Relaxed structures: GaAs/In0.1875Al0.5Ga0.3125P on GaAs(110)

Each layer is strained to the substrate's lattice, and an alloy is one quasirandom cell.

A superlattice of the two layers (Al16As32Ga42In6P32), relaxed in r2SCAN:
128
Lattice="7.9917 0 0 0 11.302 0 0 0 31.4499" pbc="T T T"
Ga 3.994 0.047 0.929
Ga 0 0.044 0.954
As 1.998 4.262 0.952
As 5.992 4.261 0.953
Ga 3.997 5.695 0.957
Ga 7.99 5.693 0.951
As 1.996 9.911 0.951
As 5.994 9.913 0.956
As 3.996 1.442 2.951
As 7.99 1.445 2.961
Ga 1.998 2.864 2.963
Ga 5.992 2.864 2.965
As 0 7.097 2.958
As 3.995 7.097 2.962
Ga 1.998 8.518 2.966
Ga 5.992 8.515 2.967
Ga -0.001 0.035 4.958
Ga 3.995 0.035 4.957
As 1.998 4.27 4.966
As 5.993 4.271 4.967
Ga -0.001 5.685 4.958
Ga 3.995 5.685 4.958
As 1.997 9.924 4.968
As 5.993 9.924 4.967
As -0.001 1.447 6.953
As 3.995 1.444 6.962
Ga 1.998 2.859 6.967
Ga 5.992 2.858 6.968
As -0.001 7.099 6.956
As 3.995 7.099 6.952
Ga 1.998 8.512 6.967
Ga 5.993 8.512 6.967
Ga 0 0.035 8.946
Ga 3.995 5.685 8.944
Ga 3.995 0.035 8.967
As 1.998 4.272 8.967
As 5.992 4.272 8.968
Ga -0.001 5.683 8.95
As 1.996 9.922 8.971
As 5.994 9.922 8.97
As -0.001 1.455 10.931
As 3.995 7.097 10.934
As 3.995 1.454 10.966
Ga 1.997 2.866 10.975
Ga 5.994 2.866 10.977
As -0.001 7.086 10.95
Ga 1.996 8.505 10.971
Ga 5.995 8.505 10.971
Ga 0 0.032 12.909
Ga 3.996 5.684 12.919
Ga 3.996 0.034 12.956
As 2.005 4.266 12.993
As 5.986 4.266 12.996
Ga 0 5.685 12.954
As 1.998 9.93 12.966
As 5.993 9.93 12.965
As 0 1.456 14.873
As 3.996 7.12 14.879
As 0 7.154 14.907
As 3.995 1.363 15.006
Ga 2.018 2.819 14.984
Ga 5.973 2.817 14.988
Ga 2.016 8.54 14.987
Ga 5.976 8.54 14.986
P 1.999 4.049 16.99
P 5.993 4.053 16.99
In 0.001 5.589 16.991
In 3.995 5.592 16.989
P 2.093 9.797 17
P 5.9 9.797 16.998
In 0 11.241 16.99
Al 3.997 11.231 17.027
P 3.995 1.371 18.944
P 0.003 1.451 19.024
Al 2.01 2.756 18.963
Ga 5.985 2.753 18.962
P 0 7.124 19.004
P 3.996 7.105 19.021
Ga 2.011 8.452 18.963
Ga 5.981 8.452 18.963
P 2.011 4.245 20.843
P 5.982 4.242 20.847
P 1.996 9.915 20.85
P 5.995 9.914 20.847
Al 3.998 5.616 20.85
Ga 7.989 5.627 20.851
Al 3.997 11.256 20.853
Al 7.99 11.264 20.851
P 0.001 1.451 22.68
Al 2.011 2.757 22.724
Al 5.982 2.752 22.726
P 0.002 7.125 22.7
P 3.996 7.102 22.685
Al 2.014 8.455 22.733
Ga 5.981 8.455 22.732
P 3.996 1.366 22.767
P 1.999 4.038 24.705
P 5.993 4.04 24.703
In 0 5.595 24.725
In 3.997 5.599 24.732
P 2.097 9.786 24.705
P 5.901 9.788 24.707
In 0.002 11.248 24.728
Al 3.998 11.247 24.709
P 3.996 1.358 26.653
Al 2.013 2.753 26.682
Ga 5.983 2.752 26.681
P 0 7.134 26.743
Ga 2.014 8.465 26.686
Ga 5.979 8.464 26.685
P 0.003 1.444 26.779
P 3.997 7.107 26.774
P 5.987 4.246 28.549
P 2.006 4.25 28.546
Al 3.998 5.616 28.609
Ga 7.989 5.624 28.583
P 1.997 9.91 28.578
P 5.994 9.907 28.576
Al 3.997 11.26 28.577
Al 7.99 11.263 28.619
P 3.995 1.44 30.446
Al 1.995 2.789 30.432
Al 5.997 2.786 30.434
Al 1.998 8.426 30.44
Ga 5.995 8.426 30.443
P 0 1.437 30.482
P 0 7.071 30.473
P 3.996 7.078 30.482
